Relaxed structures: amorphous SiO2/HfO2 with an oxide layer of 75% Ho and 25% Mo

Each slab has the added oxide between SiO2 below and HfO2 above. Learned potentials melted, quenched and relaxed it. DFT then relaxed only its middle, for up to 12 steps.

A slab (Hf24Ho6Mo2O111Si24), relaxed in r2SCAN:
167
Lattice="10.5 0 0 0 10.5 0 0 0 30" pbc="T T F"
O 0.204 5.249 5.379
O 2.096 7.242 5.512
O 9.776 2.42 5.634
O 10 7.893 5.735
O 7.37 8.236 5.717
O 7.091 1.838 5.78
O 4.869 7.239 5.848
O 8.949 10.359 5.843
Si 0.604 6.722 6
Si 10.411 3.842 6.216
Si 8.625 1.405 6.266
Si 8.78 8.806 6.316
O 4.255 3.054 6.384
Si 3.409 7.758 6.357
O 3.461 9.398 6.382
Si 6.324 7.329 6.57
Si 5.748 2.313 6.667
O 1.421 3.504 6.799
O 7.015 5.874 6.759
O 9.135 4.276 7.129
O 5.224 0.851 7.188
Si 2.862 2.906 7.306
Si 3.783 0.12 7.413
O 2.651 1.291 7.375
O 6.499 3.457 7.539
Si 7.624 4.631 7.583
O 0.657 6.54 7.617
O 3.221 7.095 7.835
O 8.755 1.414 7.909
O 6.136 8.044 8.034
O 8.639 8.682 7.965
Si 1.826 6.92 8.659
O 3.176 3.6 8.764
Si 7.291 8.768 8.924
O 3.758 9.966 8.874
O 7.843 4.937 9.147
O 7.026 10.352 9.172
Si 8.089 1.068 9.321
O 1.666 8.321 9.413
O 1.906 5.723 9.72
O 7.348 2.382 9.979
Si 2.738 9.394 10.008
O 9.436 0.644 10.079
Si 2.901 4.508 10.08
O 7.689 8.113 10.332
Si 7.715 3.921 10.442
O 4.352 5.077 10.484
O 1.674 0.006 10.568
Si 0.096 0.013 11.011
O 3.757 8.752 11.089
O 9.052 3.588 11.381
O 2.198 3.792 11.361
O 6.756 4.771 11.439
O 10.103 9.028 11.364
Si 8.564 8.479 11.695
Si 5.234 5.223 11.83
O 0.083 1.159 12.165
O 4.96 6.728 12.414
Si 9.635 2.427 12.463
O 8.787 7.088 12.454
O 7.853 9.666 12.487
Si 4.186 8.187 12.564
Si 1.791 3.949 12.941
O 4.795 4.088 12.869
O 0.223 3.457 13.126
Ho 9.574 5.471 13.392
O 2.815 8.243 13.438
O 5.119 9.233 13.412
O 8.503 1.986 13.512
O 1.579 5.449 13.509
O 2.716 2.917 13.783
O 5.015 1.544 13.902
Ho 6.826 0.093 14.036
Si 4.348 3.015 14.005
O 8.094 4.294 14.599
Ho 3.562 10.188 14.726
Ho 1.794 7.165 15.069
O 7.808 8.361 15.242
O 10.121 6.362 15.258
O 4.615 3.815 15.384
Mo 8.54 2.794 15.497
O 0.182 8.753 15.646
O 7.816 1.201 15.755
O 10.275 2.941 15.771
O 3.316 8.47 16.061
O 5.529 10.188 16.136
Mo 9.192 8.001 16.23
O 3.428 1.141 16.304
Ho 10.434 4.893 16.935
O 1.87 5.97 16.933
Ho 5.185 8.07 16.969
Si 4.778 0.852 17.093
O 8.112 3.489 17.199
Hf 5.167 4.18 17.202
O 6.056 5.995 17.177
O 8.903 6.462 17.419
O 5.645 2.179 17.537
O 8.79 9.098 17.617
O 4.443 0.025 18.503
O 3.778 4.521 18.545
O 3.824 7.666 18.726
O 1.462 0.44 18.82
O 0.929 4.487 18.811
Hf 2.37 5.991 18.928
Hf 7.457 6.033 18.906
O 6.393 7.933 18.893
O 6.287 4.225 19.016
O 1.268 7.843 18.953
Hf 7.641 2.632 19.114
O 7.045 0.672 19.182
Hf 2.646 9.428 19.179
Hf 7.852 9.333 19.437
O 9.505 2.185 19.741
O 8.695 4.568 19.673
O 8.722 7.388 19.907
Hf 5.258 0.728 20.43
Hf 0.37 0.818 20.378
O 4.13 2.357 20.447
O 9.494 9.773 20.422
Hf 10.472 4.072 20.465
Hf 4.875 4.187 20.509
Hf 5.035 7.66 20.512
Hf 0.028 7.885 20.524
O 3.777 5.966 20.654
O 4.005 9.5 20.699
O 6.403 6.059 20.834
O 6.619 2.53 20.929
O 0.955 5.992 20.863
O 1.225 2.549 21.016
O 6.523 9.405 21.008
O 1.422 9.47 20.963
O 0.086 0.748 22.603
O 5.334 0.747 22.604
O 0.085 4.247 22.6
O 5.334 4.248 22.605
O 5.335 7.746 22.602
O 0.084 7.753 22.602
O 7.863 0.745 22.802
O 2.613 0.752 22.797
O 7.861 4.244 22.799
O 2.613 4.251 22.799
O 7.862 7.749 22.8
O 2.612 7.753 22.794
Hf 1.499 2.501 23.085
Hf 6.747 2.494 23.088
Hf 1.499 6.002 23.082
Hf 6.748 5.996 23.087
Hf 1.496 9.502 23.083
Hf 6.748 9.497 23.088
Hf 4.082 0.748 24.189
Hf 9.336 0.746 24.19
Hf 4.085 4.249 24.19
Hf 9.335 4.246 24.186
Hf 9.335 7.749 24.188
Hf 4.082 7.75 24.185
O 0.13 2.5 24.558
O 2.937 2.501 24.614
O 5.379 2.497 24.562
O 8.188 2.498 24.616
O 0.131 6.001 24.555
O 2.938 6.002 24.609
O 5.381 6.001 24.561
O 8.19 5.996 24.611
O 0.126 9.502 24.558
O 2.932 9.501 24.613
O 5.373 9.497 24.556
O 8.184 9.498 24.621

A slab (Hf24Ho6Mo2O111Si24), relaxed in r2SCAN:
167
Lattice="10.5 0 0 0 10.5 0 0 0 30" pbc="T T F"
O 5.003 0.852 5.448
O 7.592 0.254 5.458
O 8.409 8.034 5.463
O 2.281 0.068 5.734
O 10.147 10.115 5.684
O 7.334 5.437 5.835
O 4.732 4.597 5.898
O 6.743 2.852 6.004
Si 8.635 9.6 5.986
Si 6.46 1.243 6.118
Si 3.574 0.929 6.247
O 3.147 2.494 6.201
O 2.041 4.934 6.172
O 9.927 5.965 6.268
Si 8.407 6.592 6.294
Si 6.264 4.363 6.453
Si 3.355 4.049 6.586
Si 0.918 10.482 6.632
Si 0.693 5.272 7.039
O 0.814 1.424 7.355
O 8.428 9.501 7.595
O 3.861 0.274 7.722
O 6.341 0.931 7.711
O 0.218 3.897 7.704
O 7.872 6.981 7.786
O 0.94 9.397 7.836
O 5.873 8.886 7.902
O 6.105 4.55 8.085
O 3.555 4.084 8.212
O 1.153 6.205 8.267
Si 7.405 8.448 8.29
Si 0.314 2.493 8.445
Si 5.293 10.36 8.363
O 9.287 2.164 8.838
Si 4.897 4.13 9.126
Si 0.585 9.447 9.438
O 1.362 2.551 9.638
O 9.608 10.075 9.617
O 5.067 2.683 9.801
O 5.136 0.133 9.942
Si 1.22 6.513 9.859
O 7.461 8.419 9.903
Si 9.192 1.05 10.039
O 0.445 7.941 10.041
O 2.741 6.929 10.201
O 4.971 5.18 10.349
O 1.525 10.484 10.259
O 7.658 1.013 10.49
O 4.951 8.237 10.648
Si 4.631 1.463 10.737
Si 1.527 1.561 10.924
O 0.744 5.27 10.859
Si 6.484 8.172 11.149
O 10.198 1.373 11.304
O 3.152 1.481 11.252
Si 3.616 7.646 11.333
O 6.575 6.712 11.842
Si 7.022 0.613 11.885
Si 5.334 5.611 11.89
O 5.615 1.419 12.08
O 2.913 8.878 12.091
O 1.367 2.786 12.179
O 8.922 7.431 12.169
O 6.808 9.495 12.17
Si 0.899 4.367 12.258
O 4.078 6.528 12.413
O 5.61 4.397 12.846
O 9.919 4.042 13.036
O 7.885 1.255 13.114
O 1.743 5.18 13.325
O 0.821 7.94 13.319
Si 2.008 9.102 13.39
O 1.451 0.08 13.534
Ho 10.281 1.378 13.585
O 9.354 9.755 13.626
Mo 9.444 7.967 13.658
Ho 6.615 2.946 13.972
Si 9.558 4.599 14.556
Ho 7.064 10.033 14.635
O 9.918 6.195 14.655
O 2.724 8.4 14.698
O 8.071 4.156 14.863
O 7.996 7.876 14.868
O 5.036 9.778 14.89
Ho 1.626 6.44 14.968
O 6.665 1.49 15.508
O 0.09 3.93 15.644
O 3.263 5.099 15.769
O 10.192 1.112 15.947
O 10.473 8.497 16.04
O 5.324 7.103 16.113
Hf 3.941 9.009 16.181
O 7.356 9.589 16.726
O 2.589 10.434 16.653
Hf 8.682 8.116 16.822
Mo 4.401 5.831 16.877
O 2.813 7.214 17.082
Hf 0.593 10.173 17.074
Hf 10.333 2.798 17.318
O 5.323 4.338 17.347
Ho 6.83 1.073 17.547
O 4.695 1.575 17.859
O 8.861 6.549 18.027
O 1.004 1.413 18.199
O 8.557 2.469 18.182
O 9.472 9.483 18.286
O 4.312 9.236 18.362
Hf 3.005 0.779 18.623
O 0.354 4.208 18.667
O 4.378 6.256 18.754
O 1.708 9.411 18.848
Hf 4.924 3.294 19.108
Hf 2.679 7.724 19.072
O 2.943 2.796 19.16
O 6.9 10.156 19.311
Hf 9.85 6.044 19.612
O 6.322 2.068 19.729
O 1.348 6.357 19.683
O 6.646 4.561 19.839
Hf 8.063 2.796 20.147
Hf 5.242 9.465 20.126
Hf 8.576 9.549 20.082
Ho 1.828 4.103 20.32
O 6.601 7.854 20.296
Hf 5.653 6.149 20.42
O 3.973 0.524 20.482
O 9.014 0.952 20.64
O 9.376 7.754 20.636
O 9.272 4.411 20.678
O 4.064 4.517 20.656
O 4.007 7.831 20.669
O 2.534 2.614 22.289
O 7.783 2.617 22.3
O 2.532 6.118 22.294
O 7.779 6.12 22.306
O 2.53 9.609 22.289
O 7.777 9.613 22.302
O 5.063 2.613 22.491
O 10.31 2.615 22.495
O 5.062 6.113 22.487
O 10.308 6.115 22.494
O 5.059 9.611 22.496
O 10.306 9.61 22.498
Hf 3.95 0.862 22.773
Hf 9.198 0.863 22.784
Hf 3.948 4.362 22.772
Hf 9.196 4.363 22.787
Hf 3.945 7.861 22.775
Hf 9.192 7.863 22.789
Hf 1.288 2.611 23.878
Hf 6.533 2.611 23.884
Hf 1.282 6.111 23.88
Hf 6.527 6.112 23.887
Hf 1.286 9.609 23.879
Hf 6.531 9.611 23.887
O 2.581 0.859 24.243
O 2.581 4.358 24.247
O 0.141 0.863 24.307
O 5.386 0.863 24.306
O 7.828 0.864 24.255
O 0.14 4.365 24.309
O 5.384 4.365 24.304
O 7.827 4.36 24.262
O 0.139 7.859 24.311
O 2.581 7.864 24.253
O 5.384 7.859 24.306
O 7.827 7.867 24.267

A slab (Hf24Ho6Mo2O111Si24), relaxed in r2SCAN:
167
Lattice="10.5 0 0 0 10.5 0 0 0 30" pbc="T T F"
O 1.678 7.81 5.407
O 2.26 10.498 5.64
O 1.025 2.388 5.849
O 1.518 5.007 5.905
O 9.948 6.637 5.872
O 4.038 8.484 6.059
O 7.526 5.428 6.178
Si 1.042 6.544 6.188
Si 2.509 8.99 6.165
Si 2.102 1.363 6.515
O 3.497 2.172 6.505
O 5.216 6.1 6.54
O 5.747 3.474 6.579
Si 0.705 3.779 6.624
O 9.637 4.157 6.598
O 5.687 0.768 6.665
Si 9.001 5.64 6.726
Si 6.244 4.941 7.025
Si 4.978 2.168 7.119
Si 4.938 7.596 7.067
O 6.199 8.6 7.339
O 2.074 9.091 7.717
O 1.365 6.654 7.787
Si 6.011 10.142 7.806
O 1.629 1.094 8.063
O 0.963 3.523 8.226
O 8.922 6.267 8.218
O 4.189 7.248 8.435
O 7.383 0.137 8.474
O 9.574 1.588 8.523
O 6.573 4.87 8.632
Si 1.471 7.997 8.713
O 4.911 2.234 8.762
O 4.709 10.22 8.832
Si 0.591 2.062 8.867
O 10.448 8.305 9.14
Si 8.236 1.189 9.342
O 7.377 2.535 9.452
Si 9.45 7.077 9.504
Si 4.549 1.011 9.8
Si 7.01 4.006 9.936
Si 3.846 7.253 10.008
O 2.338 7.825 10.059
O 8.158 7.671 10.32
O 0.866 2.185 10.441
O 3.101 0.906 10.499
O 3.908 5.76 10.538
O 8.356 4.574 10.593
O 10.247 6.163 10.605
O 8.542 0.586 10.79
O 5.593 1.054 11.028
O 5.82 4.052 11.049
O 4.783 8.096 11.018
O 3.19 3.428 11.063
Si 2.283 2.102 11.238
Si 4.316 4.494 11.411
Si 9.425 5.187 11.637
Si 8.18 7.711 11.921
Si 8.479 1.196 12.292
O 9.459 8.508 12.442
O 8.756 2.713 12.539
O 8.407 6.202 12.542
Si 5.279 8.36 12.533
O 6.859 8.256 12.561
Si 5.58 0.852 12.653
O 1.911 1.858 12.761
O 10.341 4.662 12.839
O 4.853 9.865 12.918
O 9.833 0.493 12.956
O 7.139 0.644 13.007
O 4.242 4.885 13.017
O 1.379 9.223 13.283
Si 10.324 9.526 13.333
O 4.703 1.822 13.517
O 4.761 7.32 13.625
Ho 0.142 2.565 13.832
Ho 2.961 0.521 14.211
Mo 3.984 5.864 14.587
O 2.255 6.155 14.583
Ho 9.087 5.594 14.695
O 10.044 9.165 14.904
O 8.802 1.7 15.019
O 3.102 8.975 15.029
Hf 1.387 7.981 15.171
O 1.304 1.349 15.397
O 10.104 3.852 15.512
O 4.338 4.475 15.622
O 7.64 4.45 15.868
O 10.394 6.777 15.906
O 7.767 6.971 16.029
O 4.201 0.491 16.082
Mo 8.605 2.858 16.25
O 4.462 6.922 16.273
Hf 8.892 8.63 16.511
Ho 4.629 2.454 16.729
O 7.695 10.079 16.693
O 6.914 2.183 16.794
Hf 3.864 9.165 16.856
O 1.971 7.866 17.026
Ho 1.095 1.134 17.559
O 9.409 2.045 17.697
Hf 7.602 5.799 17.696
O 10.121 9.666 17.818
O 2.816 2.578 17.933
O 5.873 4.494 17.926
O 9.267 4.665 17.983
Hf 4.367 5.925 18.041
Ho 0.565 6.198 18.018
O 5.604 9.632 18
O 2.584 10.12 18.049
O 2.505 5.218 18.137
Hf 7.047 0.675 18.241
O 8.913 7.389 18.32
O 5.378 1.798 18.75
O 6.198 6.863 18.757
O 3.875 7.683 18.946
O 0.715 2.362 19.456
Hf 2.295 3.677 19.515
O 7.766 2.142 19.636
Hf 9.469 3.351 19.585
O 0.776 7.609 19.614
Hf 2.329 8.941 19.628
Hf 9.658 8.862 19.576
Hf 6.097 3.43 19.69
Hf 5.694 8.598 19.653
O 7.611 9.729 19.853
O 4.233 4.516 20.042
O 7.682 4.716 20.047
O 0.599 4.809 20.029
O 4.152 9.825 20.227
O 0.696 10.107 20.156
O 2.426 8.774 21.742
O 5.923 8.776 21.743
O 9.426 8.779 21.741
O 2.424 3.523 21.753
O 5.926 3.524 21.755
O 9.427 3.525 21.757
O 2.425 0.8 21.937
O 5.925 0.8 21.941
O 9.425 0.804 21.938
O 2.426 6.047 21.948
O 5.927 6.048 21.946
O 9.426 6.05 21.937
Hf 0.675 4.933 22.237
Hf 4.176 4.934 22.238
Hf 7.676 4.933 22.239
Hf 0.675 10.185 22.224
Hf 4.174 10.184 22.223
Hf 7.675 10.187 22.223
Hf 2.425 2.266 23.333
Hf 5.925 2.266 23.335
Hf 9.426 2.266 23.337
Hf 2.426 7.522 23.329
Hf 5.927 7.522 23.329
Hf 9.426 7.521 23.324
O 0.677 3.559 23.709
O 4.174 3.559 23.708
O 7.674 3.559 23.711
O 0.674 8.812 23.695
O 4.173 8.813 23.696
O 7.672 8.812 23.692
O 0.675 1.117 23.755
O 4.174 1.117 23.753
O 7.675 1.117 23.757
O 0.671 6.372 23.759
O 4.176 6.372 23.762
O 7.679 6.373 23.759

A slab (Hf24Ho6Mo2O111Si24), relaxed in r2SCAN:
167
Lattice="10.5 0 0 0 10.5 0 0 0 30" pbc="T T F"
O 5.72 2.302 5.417
O 0.426 2.668 5.352
O 3.056 2.138 5.474
O 8.345 2.953 5.504
O 6.562 4.777 5.982
Si 6.883 3.196 6.112
Si 9.728 3.36 6.212
Si 4.426 1.811 6.265
Si 1.737 2.535 6.308
O 10.031 4.957 6.337
O 4.343 6.039 6.307
O 3.531 8.483 6.385
O 1.696 6.511 6.486
O 4.562 0.267 6.641
Si 3.181 6.99 6.887
Si 5.746 5.693 7.031
O 1.871 3.975 7.076
Si 0.891 5.282 7.177
O 1.403 1.349 7.384
O 6.633 6.939 7.519
Si 4.098 9.515 7.508
O 4.299 2.592 7.688
O 6.863 2.815 7.707
O 9.836 2.84 7.767
O 9.449 0.381 8.241
Si 0.095 1.511 8.339
O 5.412 4.876 8.393
O 5.341 8.984 8.397
Si 5.512 3.273 8.507
O 3.284 7.019 8.521
O 7.892 8.933 8.569
O 0.522 5.616 8.716
Si 6.588 8.017 8.723
O 2.936 9.624 8.659
Si 8.461 10.185 9.37
Si 2.712 8.227 9.461
O 1.107 8.002 9.737
O 0.63 1.848 9.803
O 7.309 0.634 9.997
O 5.569 2.563 9.962
Si 0.52 6.422 10.112
O 6.88 7.511 10.239
O 9.462 6.723 10.49
O 9.116 9.317 10.643
Si 6.024 1.255 10.824
O 3.255 8.522 10.945
Si 8.348 7.799 10.954
O 4.916 0.089 11.118
Si 1.399 2.259 11.189
O 2.847 2.856 11.172
O 1.479 5.878 11.22
Ho 0.986 9.35 11.715
Si 4.068 9.522 12.037
O 0.841 0.961 12.081
O 6.451 1.766 12.302
O 0.612 3.259 12.264
O 8.036 7.761 12.51
O 9.025 1.552 12.744
Ho 2.633 4.646 12.7
O 2.79 10.052 12.873
O 7.356 4.249 13.049
O 4.94 8.604 12.989
O 0.012 8.326 13.156
Si 0.002 2.07 13.297
O 4.06 6.1 13.277
Mo 7.654 2.642 13.428
Si 9.128 7.673 13.71
O 9.251 6.11 14.121
Si 4.346 7.455 14.068
O 9.61 3.4 14.159
O 1.2 5.212 14.295
O 3.591 3.39 14.478
O 0.684 1.401 14.606
Si 10.157 4.895 14.651
O 2.908 7.952 14.756
O 8.592 8.537 14.957
O 7.285 2.185 15.089
Ho 1.971 9.99 15.085
O 5.41 7.516 15.279
O 0.506 8.565 15.99
O 5.274 4.715 16.102
Mo 4.092 3.531 16.174
Ho 1.778 6.597 16.209
O 10.186 4.724 16.272
O 5.107 1.886 16.411
Si 9.401 8.457 16.386
O 2.688 1.403 16.486
Ho 0.775 2.637 16.666
O 2.425 4.346 16.652
Hf 7.63 1.033 16.807
O 3.343 9.662 16.854
Si 4.164 0.681 17.061
O 9.377 1.755 17.08
O 9.09 7.073 17.121
Hf 4.992 7.994 17.155
O 8.855 9.793 17.16
O 5.708 10.18 17.175
O 3.497 6.725 17.566
Hf 9.539 5.403 18.2
O 4.165 3.523 18.441
O 0.892 6.34 18.386
O 6.442 7.552 18.365
O 7.101 1.509 18.598
O 4.009 0.9 18.742
O 0.56 3.73 18.651
O 8.064 4.189 18.706
O 0.726 8.926 18.669
Ho 2.54 4.923 18.868
O 4.255 8.884 19.041
Hf 2.428 9.924 18.984
O 1.14 0.963 19.249
Hf 9.625 10.241 19.198
Hf 5.936 10.271 19.375
O 7.785 9.484 19.465
O 9.28 6.623 19.923
O 9.289 1.426 20.197
Hf 4.412 2.611 20.227
Hf 7.726 2.879 20.15
Hf 0.662 7.527 20.23
Hf 7.397 7.509 20.187
Hf 0.505 2.609 20.348
O 2.494 6.466 20.459
Hf 4.265 7.448 20.498
O 5.844 6.341 20.596
O 5.735 1.162 20.699
O 2.473 3.438 20.681
O 5.951 3.724 20.767
O 2.372 9.081 20.765
O 9.842 9.082 20.8
O 9.471 3.826 20.875
O 5.869 8.887 20.892
O 0.696 2.574 22.463
O 4.198 2.574 22.459
O 7.706 2.572 22.463
O 0.695 7.825 22.452
O 4.197 7.826 22.453
O 7.701 7.821 22.454
O 7.699 10.349 22.644
O 0.695 10.352 22.646
O 4.2 10.352 22.648
O 0.694 5.099 22.654
O 4.195 5.098 22.656
O 7.698 5.098 22.655
Hf 2.443 3.985 22.945
Hf 5.946 3.986 22.946
Hf 9.446 3.981 22.949
Hf 2.446 9.238 22.933
Hf 5.948 9.235 22.936
Hf 9.447 9.232 22.932
Hf 0.696 1.317 24.042
Hf 4.199 1.321 24.041
Hf 7.699 1.314 24.042
Hf 0.695 6.573 24.038
Hf 4.194 6.574 24.039
Hf 7.697 6.571 24.041
O 2.448 2.612 24.416
O 5.946 2.612 24.416
O 9.447 2.609 24.424
O 2.443 7.865 24.405
O 5.942 7.867 24.411
O 9.446 7.864 24.41
O 2.446 0.171 24.461
O 5.951 0.17 24.465
O 9.445 0.166 24.462
O 2.443 5.424 24.469
O 5.946 5.426 24.468
O 9.444 5.422 24.472

A slab (Hf24Ho6Mo2O111Si24), relaxed in r2SCAN:
167
Lattice="10.5 0 0 0 10.5 0 0 0 30" pbc="T T F"
O 8.34 2.939 5.326
O 9.342 5.638 5.565
O 2.795 9.296 5.756
O 4.373 0.968 5.914
O 0.444 3.66 5.924
O 0.24 7.899 5.889
Si 9.357 4.074 6.012
O 2.63 5.498 6.03
O 7.881 7.636 6.286
O 5.598 9.187 6.336
Si 9.432 7.019 6.433
O 2.979 3.093 6.531
O 5.832 3.13 6.454
Si 4.148 9.952 6.461
O 5.072 6.774 6.623
Si 1.552 8.604 6.629
Si 7.42 2.819 6.734
Si 1.805 4.212 6.656
Si 4.413 2.364 6.762
Si 6.339 7.835 6.9
Si 3.541 6.37 7.078
O 8.438 3.956 7.41
O 2.469 7.542 7.493
O 0.802 9.751 7.492
O 7.462 1.465 7.667
O 9.897 6.681 7.973
O 1.189 4.68 8.112
O 3.784 10.035 8.054
O 4.423 2.023 8.35
O 3.766 5.393 8.353
O 6.7 7.83 8.478
Si 0.62 0.262 8.732
O 9.77 1.144 8.718
O 1.883 1.278 8.732
Si 3.447 0.871 8.915
Si 0.252 5.694 8.973
Si 8.202 1.289 9.122
Si 4.373 5.164 9.84
O 5.885 5.699 9.864
O 8.203 2.699 9.956
O 9.859 4.712 9.967
Si 6.585 7.179 9.976
O 7.527 0.224 10.132
O 0.991 6.643 10.066
O 0.754 10.146 10.204
O 4.246 3.64 10.306
O 3.743 0.996 10.51
O 7.97 7.022 10.751
O 5.479 8.099 10.761
Si 9.357 3.373 10.867
O 3.473 6.014 10.905
O 10.468 2.172 11.202
Si 4.419 2.313 11.235
Si 1.945 6.179 11.34
O 5.963 1.955 11.392
Si 0.486 0.567 11.54
Si 6.972 0.713 11.632
O 1.181 4.943 11.996
Ho 9.45 6.23 11.998
Si 5.233 8.706 12.226
O 9.956 9.998 12.21
O 8.989 4.076 12.284
O 1.762 7.398 12.377
O 6.18 9.995 12.361
O 1.671 0.922 12.513
O 8.09 1.274 12.588
O 3.685 9.125 12.565
O 3.844 2.756 12.688
Ho 1.643 3.03 13.02
O 5.615 7.564 13.352
Si 2.518 8.379 13.42
O 9.452 7.783 13.525
Si 10.113 9.221 13.609
O 1.23 9.146 14.078
Ho 8.615 2.065 14.414
Ho 4.69 3.719 14.588
O 2.542 4.168 14.634
O 3.296 7.602 14.622
O 9.718 10.403 14.719
Si 4.884 7.245 14.774
O 0.437 2.228 14.863
O 6.967 3.516 14.943
O 6.921 0.535 15.162
O 5.133 5.792 15.361
O 2.517 0.464 15.461
Mo 0.851 0.442 15.75
O 5.497 8.459 15.774
O 4.039 2.669 16.323
Mo 6.683 9.764 16.294
Ho 1.951 3.403 16.463
O 8.692 2.463 16.703
Hf 7.572 4.136 16.723
O 8.221 9.125 16.691
O 8.966 5.456 16.762
O 0.473 9.605 16.918
O 0.831 1.57 17.288
O 5.954 10.485 17.811
O 5.949 4.205 18.142
Ho 4.512 2.201 18.349
O 0.53 4.03 18.254
O 3.192 4.102 18.415
O 0.495 7.293 18.408
O 3.385 0.265 18.53
Hf 9.739 2.275 18.504
O 3.271 7.407 18.534
O 5.75 7.397 18.513
Hf 9.775 8.981 18.484
O 8.884 0.396 18.612
O 8.486 7.406 18.57
O 8.482 3.911 18.71
Hf 9.734 5.7 18.669
Hf 4.573 5.721 18.849
Hf 4.51 9.066 18.884
O 6.17 2.04 19.786
O 0.822 9.364 19.822
O 0.806 2.061 19.923
Hf 7.412 0.413 20.042
Hf 1.875 3.925 19.978
Hf 1.831 7.398 19.963
Hf 7.165 7.419 20.041
Hf 2.071 0.484 20.052
Hf 7.081 3.873 20.088
O 0.769 5.626 20.245
O 6.04 9.312 20.173
O 5.955 5.607 20.315
O 3.306 2.224 20.434
O 8.592 2.158 20.498
O 3.299 5.67 20.467
O 8.509 5.694 20.461
O 3.303 9.111 20.518
O 8.578 9.117 20.456
O 2.158 0.417 22.137
O 7.409 0.416 22.127
O 2.158 3.915 22.136
O 7.409 3.915 22.127
O 2.159 7.414 22.138
O 7.41 7.415 22.126
O 4.684 0.411 22.332
O 9.935 0.41 22.328
O 4.684 3.911 22.332
O 9.937 3.912 22.327
O 4.684 7.41 22.33
O 9.937 7.412 22.325
Hf 3.571 2.161 22.624
Hf 8.823 2.161 22.612
Hf 3.571 5.66 22.623
Hf 8.823 5.662 22.611
Hf 3.572 9.161 22.622
Hf 8.823 9.161 22.611
Hf 0.906 0.41 23.72
Hf 6.16 0.41 23.714
Hf 0.906 3.91 23.719
Hf 6.16 3.91 23.713
Hf 0.905 7.41 23.719
Hf 6.16 7.41 23.713
O 2.2 2.164 24.096
O 5.013 2.16 24.145
O 7.453 2.163 24.084
O 10.259 2.161 24.14
O 2.2 5.661 24.095
O 5.013 5.661 24.144
O 7.453 5.663 24.082
O 10.259 5.662 24.141
O 2.201 9.163 24.093
O 5.012 9.16 24.144
O 7.452 9.162 24.081
O 10.258 9.16 24.141
